Relaxed crystal structures

Hf2Ta2CN3 (R-3m), relaxed in r2SCAN:
{"group": "R-3m", "cell": {"a": 3.173, "c": 31.013}, "sites": [["Hf", "6c", 0, 0, 0.1254], ["Ta", "6c", 0, 0, 0.3712], ["C", "3a", 0, 0, 0], ["N", "3b", 0, 0, 0.5], ["N", "6c", 0, 0, 0.251]]}

Hf3TaC2N2 (R-3m), relaxed in r2SCAN:
{"group": "R-3m", "cell": {"a": 3.211, "c": 31.418}, "sites": [["Ta", "3a", 0, 0, 0], ["Hf", "3b", 0, 0, 0.5], ["Hf", "6c", 0, 0, 0.2519], ["C", "6c", 0, 0, 0.374], ["N", "6c", 0, 0, 0.1258]]}

HfTaCN (R-3m), relaxed in r2SCAN:
{"group": "R-3m", "cell": {"a": 3.186, "c": 31.17}, "sites": [["Hf", "3a", 0, 0, 0], ["Hf", "3b", 0, 0, 0.5], ["Ta", "6c", 0, 0, 0.25], ["C", "6c", 0, 0, 0.3775], ["N", "6c", 0, 0, 0.1256]]}

Hf4CN3 (R-3m), relaxed in r2SCAN:
{"group": "R-3m", "cell": {"a": 3.192, "c": 32.192}, "sites": [["Hf", "6c", 0, 0, 0.1253], ["Hf", "6c", 0, 0, 0.2924], ["C", "3a", 0, 0, 0], ["N", "3b", 0, 0, 0.5], ["N", "6c", 0, 0, 0.4159]]}

Hf4CN3 (P63mc), relaxed in r2SCAN:
{"group": "P6_3mc", "cell": {"a": 3.209, "c": 21.26}, "sites": [["Hf", "2b", "1/3", "2/3", 0.5], ["Hf", "2b", "1/3", "2/3", 0.1274], ["Hf", "2a", 0, 0, 0.2499], ["Hf", "2b", "1/3", "2/3", 0.8776], ["C", "2b", "1/3", "2/3", 0.6891], ["N", "2a", 0, 0, 0.0643], ["N", "2b", "1/3", "2/3", 0.316], ["N", "2a", 0, 0, 0.4341]]}

Hf4CN3 (Cmmm), relaxed in r2SCAN:
{"group": "Cmmm", "cell": {"a": 6.439, "b": 9.116, "c": 3.222}, "sites": [["Hf", "4g", 0.2537, 0, 0], ["Hf", "4j", 0, 0.253, 0.5], ["C", "2c", 0.5, 0, 0.5], ["N", "2d", 0, 0, 0.5], ["N", "4e", 0.25, 0.25, 0]]}
